Relaxed surfaces of Cu3SbSe4 (I-42m)

Miller indices refer to the conventional cell with roughly a = 5.7 Å, c = 11.3 Å. A slab's termination, or an adsorbate's site, needn't be the most stable one. Unless it was free, the lattice is the bulk crystal's, which may come from another functional.

A (102) slab with OH added as an adsorbate (12 Cu, 1 H, 1 O, 4 Sb and 16 Se atoms), relaxed in RPBE with the first 16 atoms held:
34
Lattice="5.8031 0 0 0 16.379 0 0 0 20.7003" pbc="T T F"
Sb 0.237 4.046 5.844
Se 4.324 2.065 5.958
Se 4.359 6.052 6.009
Se 4.42 10.175 6.005
Se 4.525 14.409 6.087
Cu 5.528 0.099 6.566
Cu 5.444 8.076 6.577
Cu 5.359 12.305 6.576
Se 1.689 0.011 7.929
Cu 3.033 2.121 8.031
Cu 2.959 5.98 7.997
Cu 3.065 14.306 7.968
Se 1.471 7.946 8.098
Sb 2.932 10.203 8.136
Se 1.389 12.478 8.073
Se 1.504 4.043 8.197
Se 4.508 6.09 9.977
Se 4.398 2.185 10.092
Se 4.275 14.079 10.131
Sb 0.038 16.318 10.069
Cu 0.166 8.106 10.197
Cu 0.167 12.27 10.237
Cu 0.133 4.111 10.275
Se 4.581 10.195 10.259
Cu 2.597 2.001 11.621
Cu 2.624 10.135 11.633
Cu 2.454 14.251 11.639
Sb 2.888 6.088 12.047
Se 1.568 12.166 12.159
Se 1.471 16.357 12.238
Se 1.46 3.952 12.325
Se 1.403 8.222 12.321
H 4.776 6.616 13.613
O 4.031 5.986 13.672

A (102) slab with OH added as an adsorbate (12 Cu, 1 H, 1 O, 4 Sb and 16 Se atoms), relaxed in RPBE with the first 16 atoms held:
34
Lattice="5.8031 0 0 0 16.379 0 0 0 20.7003" pbc="T T F"
Sb 0.237 4.046 5.844
Se 4.324 2.065 5.958
Se 4.359 6.052 6.009
Se 4.42 10.175 6.005
Se 4.525 14.409 6.087
Cu 5.528 0.099 6.566
Cu 5.444 8.076 6.577
Cu 5.359 12.305 6.576
Se 1.689 0.011 7.929
Cu 3.033 2.121 8.031
Cu 2.959 5.98 7.997
Cu 3.065 14.306 7.968
Se 1.471 7.946 8.098
Sb 2.932 10.203 8.136
Se 1.389 12.478 8.073
Se 1.504 4.043 8.197
Se 4.391 6.137 10.014
Se 4.344 2.219 10.114
Se 4.332 14.098 10.12
Sb 0.032 16.367 10.087
Cu 0.037 4.193 10.203
Cu 0.147 8.039 10.181
Cu 0.167 12.227 10.18
Se 4.567 10.166 10.273
Cu 2.527 2.067 11.646
Cu 2.533 14.387 11.611
Cu 2.639 9.982 11.651
Se 1.682 12.179 12.069
Se 1.438 4.106 12.19
Se 1.423 0.009 12.28
Se 1.364 8.097 12.298
Sb 3.104 6.125 12.365
H 5.496 12.385 13.267
O 0.592 12.21 13.602

A (102) slab with F added as an adsorbate (12 Cu, 1 F, 4 Sb and 16 Se atoms), relaxed in RPBE with the first 16 atoms held:
33
Lattice="5.8031 0 0 0 16.379 0 0 0 20.7003" pbc="T T F"
Sb 0.237 4.046 5.844
Se 4.324 2.065 5.958
Se 4.359 6.052 6.009
Se 4.42 10.175 6.005
Se 4.525 14.409 6.087
Cu 5.528 0.099 6.566
Cu 5.444 8.076 6.577
Cu 5.359 12.305 6.576
Se 1.689 0.011 7.929
Cu 3.033 2.121 8.031
Cu 2.959 5.98 7.997
Cu 3.065 14.306 7.968
Se 1.471 7.946 8.098
Sb 2.932 10.203 8.136
Se 1.389 12.478 8.073
Se 1.504 4.043 8.197
Se 4.502 6.093 9.983
Se 4.39 2.18 10.092
Se 4.279 14.077 10.131
Sb 0.037 16.316 10.068
Cu 0.172 8.105 10.205
Cu 0.173 12.272 10.238
Cu 0.12 4.108 10.267
Se 4.589 10.198 10.253
Cu 2.585 2.003 11.62
Cu 2.641 10.125 11.631
Cu 2.459 14.249 11.64
Sb 2.822 6.103 12.004
Se 1.581 12.161 12.151
Se 1.471 16.351 12.237
Se 1.433 3.941 12.319
Se 1.398 8.246 12.331
F 4.003 6.103 13.561

A (102) slab with F added as an adsorbate (12 Cu, 1 F, 4 Sb and 16 Se atoms), relaxed in RPBE with the first 16 atoms held:
33
Lattice="5.8031 0 0 0 16.379 0 0 0 20.7003" pbc="T T F"
Sb 0.237 4.046 5.844
Se 4.324 2.065 5.958
Se 4.359 6.052 6.009
Se 4.42 10.175 6.005
Se 4.525 14.409 6.087
Cu 5.528 0.099 6.566
Cu 5.444 8.076 6.577
Cu 5.359 12.305 6.576
Se 1.689 0.011 7.929
Cu 3.033 2.121 8.031
Cu 2.959 5.98 7.997
Cu 3.065 14.306 7.968
Se 1.471 7.946 8.098
Sb 2.932 10.203 8.136
Se 1.389 12.478 8.073
Se 1.504 4.043 8.197
Se 4.43 2.301 10.026
Se 4.401 6.164 10.01
Se 4.349 14.015 10.04
Cu 0.08 4.248 10.204
Cu 0.158 8.055 10.18
Cu 0.203 12.222 10.23
Se 4.604 10.154 10.262
Sb 5.768 16.356 10.477
Cu 2.668 2.224 11.614
Cu 2.658 10.07 11.628
Cu 2.589 14.154 11.6
Se 2.03 0.002 12.091
Se 1.628 12.126 12.133
Se 1.482 4.171 12.197
Se 1.417 8.137 12.268
F 4.873 16.344 12.293
Sb 3.157 6.179 12.375

A (102) slab (12 Cu, 4 Sb and 16 Se atoms), relaxed in RPBE with the first 16 atoms held:
32
Lattice="5.8031 0 0 0 16.379 0 0 0 20.7003" pbc="T T F"
Sb 0.237 4.046 5.844
Se 4.324 2.065 5.958
Se 4.359 6.052 6.009
Se 4.42 10.175 6.005
Se 4.525 14.409 6.087
Cu 5.528 0.099 6.566
Cu 5.444 8.076 6.577
Cu 5.359 12.305 6.576
Se 1.689 0.011 7.929
Cu 3.033 2.121 8.031
Cu 2.959 5.98 7.997
Cu 3.065 14.306 7.968
Se 1.471 7.946 8.098
Sb 2.932 10.203 8.136
Se 1.389 12.478 8.073
Se 1.504 4.043 8.197
Se 4.397 6.135 10.011
Se 4.368 2.21 10.103
Se 4.279 14.082 10.134
Sb 0.037 16.338 10.069
Cu 0.037 4.192 10.18
Cu 0.116 8.058 10.153
Cu 0.164 12.265 10.235
Se 4.587 10.173 10.268
Cu 2.534 2.096 11.615
Cu 2.616 10.075 11.621
Cu 2.446 14.243 11.636
Se 1.607 12.141 12.124
Se 1.443 4.122 12.169
Se 1.409 8.111 12.23
Se 1.512 16.377 12.207
Sb 3.116 6.128 12.359
